Relaxed surfaces of MnO (P63mc)

Miller indices refer to the conventional cell with roughly a = 3.4 Å, c = 5.4 Å. A slab's termination, or an adsorbate's site, needn't be the most stable one. Unless it was free, the lattice is the bulk crystal's, which may come from another functional.

A (10-10) slab with H2O added as an adsorbate (2 H, 16 Mn and 17 O atoms), relaxed in r2SCAN with the first 10 atoms held:
35
Lattice="3.3755 5.4335 0 -3.3755 5.4335 0 0 0 23.6932" pbc="T T F"
O -0.082 2.054 5.958
O -0.078 7.474 5.965
Mn 0.064 0.222 6.329
Mn 0.063 5.64 6.332
Mn 1.607 2.705 6.709
Mn 1.604 8.143 6.717
O -1.65 4.734 6.89
O 1.735 4.731 6.882
O -1.695 7.464 8.707
O 1.681 7.458 8.709
Mn -1.671 5.459 8.83
Mn 1.7 5.452 8.823
Mn -0.007 2.719 9.581
Mn -0.006 8.143 9.588
O 0.014 4.748 9.703
O 0.013 10.174 9.685
O 0.004 2.034 11.504
O 0.002 7.457 11.508
Mn 0.004 0.008 11.596
Mn 0.006 5.431 11.627
Mn -1.681 2.72 12.388
Mn 1.687 2.721 12.393
O -1.696 4.739 12.482
O 1.704 4.739 12.487
O -1.64 7.471 14.328
O 1.665 7.461 14.32
Mn -1.663 5.43 14.432
Mn 1.613 5.424 14.439
Mn 0.024 8.433 14.86
Mn 0.009 2.805 15.143
O -0.027 4.71 15.248
O -0.021 10.29 15.324
H -0.025 0.548 16.403
O -0.054 1.463 16.856
H 0.631 1.466 17.529

A (10-10) slab with H2O added as an adsorbate (2 H, 16 Mn and 17 O atoms), relaxed in r2SCAN with the first 10 atoms held:
35
Lattice="3.3755 5.4335 0 -3.3755 5.4335 0 0 0 23.6932" pbc="T T F"
O -0.082 2.054 5.958
O -0.078 7.474 5.965
Mn 0.064 0.222 6.329
Mn 0.063 5.64 6.332
Mn 1.607 2.705 6.709
Mn 1.604 8.143 6.717
O -1.65 4.734 6.89
O 1.735 4.731 6.882
O -1.695 7.464 8.707
O 1.681 7.458 8.709
Mn -1.671 5.46 8.83
Mn 1.7 5.452 8.824
Mn -0.007 2.73 9.57
Mn -0.006 8.134 9.599
O 0.013 4.759 9.715
O 0.013 10.167 9.678
O 0 2.037 11.487
O 0.001 7.448 11.519
Mn 0.007 0.014 11.582
Mn 0.005 5.422 11.647
Mn -1.674 2.726 12.38
Mn 1.676 2.725 12.378
O -1.707 4.741 12.493
O 1.718 4.74 12.489
O -1.726 7.474 14.306
O 1.729 7.47 14.307
Mn 1.595 5.446 14.417
Mn -1.589 5.451 14.421
Mn 0.002 8.172 14.873
O 0.001 4.631 15.213
O 0.003 10.131 15.282
Mn 0.001 2.729 15.433
H 0.001 10.779 16.092
O -0.007 1.248 16.759
H 0.021 1.332 17.712

A (10-10) slab with NH3 added as an adsorbate (3 H, 16 Mn, 1 N and 16 O atoms), relaxed in r2SCAN with the first 10 atoms held:
36
Lattice="3.3755 5.4335 0 -3.3755 5.4335 0 0 0 23.6932" pbc="T T F"
O -0.082 2.054 5.958
O -0.078 7.474 5.965
Mn 0.064 0.222 6.329
Mn 0.063 5.64 6.332
Mn 1.607 2.705 6.709
Mn 1.604 8.143 6.717
O -1.65 4.734 6.89
O 1.735 4.731 6.882
O -1.695 7.464 8.707
O 1.681 7.458 8.709
Mn -1.671 5.459 8.83
Mn 1.703 5.452 8.823
Mn -0.007 2.719 9.58
Mn -0.006 8.141 9.591
O 0.015 4.748 9.7
O 0.015 10.172 9.686
O -0.003 2.023 11.498
O -0.002 7.458 11.513
Mn -3.366 5.431 11.6
Mn 0.009 5.431 11.624
Mn -1.681 2.719 12.389
Mn 1.675 2.72 12.386
O -1.686 4.737 12.489
O 1.702 4.738 12.489
O -1.667 7.455 14.317
O 1.669 7.456 14.323
Mn -1.667 5.417 14.452
Mn 1.642 5.421 14.451
Mn 0.004 8.424 14.804
Mn 0.004 2.853 15.095
O -0.011 4.759 15.289
O -0.013 10.253 15.312
H -0.016 0.715 16.682
N 0.012 1.694 17.01
H 0.842 1.811 17.579
H -0.786 1.851 17.614

A (10-10) slab with NH3 added as an adsorbate (3 H, 16 Mn, 1 N and 16 O atoms), relaxed in r2SCAN with the first 10 atoms held:
36
Lattice="3.3755 5.4335 0 -3.3755 5.4335 0 0 0 23.6932" pbc="T T F"
O -0.082 2.054 5.958
O -0.078 7.474 5.965
Mn 0.064 0.222 6.329
Mn 0.063 5.64 6.332
Mn 1.607 2.705 6.709
Mn 1.604 8.143 6.717
O -1.65 4.734 6.89
O 1.735 4.731 6.882
O -1.695 7.464 8.707
O 1.681 7.458 8.709
Mn -1.674 5.458 8.83
Mn 1.704 5.451 8.824
Mn -0.007 2.71 9.584
Mn -0.006 8.137 9.596
O 0.014 4.74 9.693
O 0.013 10.168 9.691
O 0.005 2.013 11.505
O 0.005 7.449 11.521
Mn 0.006 5.422 11.614
Mn 0.004 10.854 11.61
Mn -1.67 2.689 12.413
Mn -1.693 8.124 12.413
O -1.684 4.71 12.476
O 1.692 4.71 12.479
O -1.646 7.406 14.339
O 1.693 7.397 14.337
Mn -1.673 5.366 14.44
Mn 1.611 5.358 14.445
Mn 0.035 8.354 14.829
Mn 0.029 2.801 15.112
O -0.033 4.706 15.312
O -0.029 10.194 15.269
H -0.008 0.616 16.562
N 0.016 1.565 16.978
H -0.786 1.648 17.592
H 0.844 1.62 17.56

A (10-10) slab with NH3 added as an adsorbate (3 H, 16 Mn, 1 N and 16 O atoms), relaxed in r2SCAN with the first 10 atoms held:
36
Lattice="3.3755 5.4335 0 -3.3755 5.4335 0 0 0 23.6932" pbc="T T F"
O -0.082 2.054 5.958
O -0.078 7.474 5.965
Mn 0.064 0.222 6.329
Mn 0.063 5.64 6.332
Mn 1.607 2.705 6.709
Mn 1.604 8.143 6.717
O -1.65 4.734 6.89
O 1.735 4.731 6.882
O -1.695 7.464 8.707
O 1.681 7.458 8.709
Mn -1.672 5.46 8.829
Mn 1.702 5.453 8.823
Mn -0.007 2.72 9.579
Mn -0.006 8.142 9.59
O 0.014 4.749 9.7
O 0.014 10.173 9.687
O 0.002 2.03 11.499
O 0.002 7.461 11.513
Mn -3.37 5.438 11.599
Mn 0.005 5.434 11.623
Mn -1.676 2.722 12.391
Mn 1.681 2.721 12.393
O -1.69 4.74 12.486
O 1.701 4.738 12.484
O -1.663 7.459 14.324
O 1.678 7.458 14.321
Mn -1.666 5.421 14.446
Mn 1.651 5.421 14.443
Mn 0.011 8.423 14.807
Mn 0.01 2.853 15.116
O -0.007 4.761 15.274
O -0.008 10.252 15.312
H -0.012 0.695 16.621
N -0.005 1.659 16.999
H -0.823 1.773 17.585
H 0.808 1.757 17.595

A (10-10) slab (16 Mn and 16 O atoms), relaxed in r2SCAN with the first 10 atoms held:
32
Lattice="3.3755 5.4335 0 -3.3755 5.4335 0 0 0 23.6932" pbc="T T F"
O -0.082 2.054 5.958
O -0.078 7.474 5.965
Mn 0.064 0.222 6.329
Mn 0.063 5.64 6.332
Mn 1.607 2.705 6.709
Mn 1.604 8.143 6.717
O -1.65 4.734 6.89
O 1.735 4.731 6.882
O -1.695 7.464 8.707
O 1.681 7.458 8.709
Mn -1.676 5.459 8.83
Mn 1.7 5.452 8.824
Mn -0.007 2.714 9.585
Mn -0.006 8.149 9.582
O 0.011 4.743 9.692
O 0.011 10.178 9.694
O 0.009 2.029 11.509
O 0.009 7.462 11.504
Mn -0.003 5.433 11.614
Mn 3.372 5.433 11.615
Mn -1.679 2.74 12.373
Mn 1.699 2.739 12.374
O -1.691 4.747 12.491
O 1.684 4.746 12.491
O -1.657 7.448 14.314
O 1.712 7.449 14.313
Mn -1.737 5.421 14.485
Mn 1.634 5.422 14.485
Mn 0.043 2.924 14.872
Mn 0.043 8.37 14.873
O -0.049 4.76 15.242
O -0.05 10.205 15.243
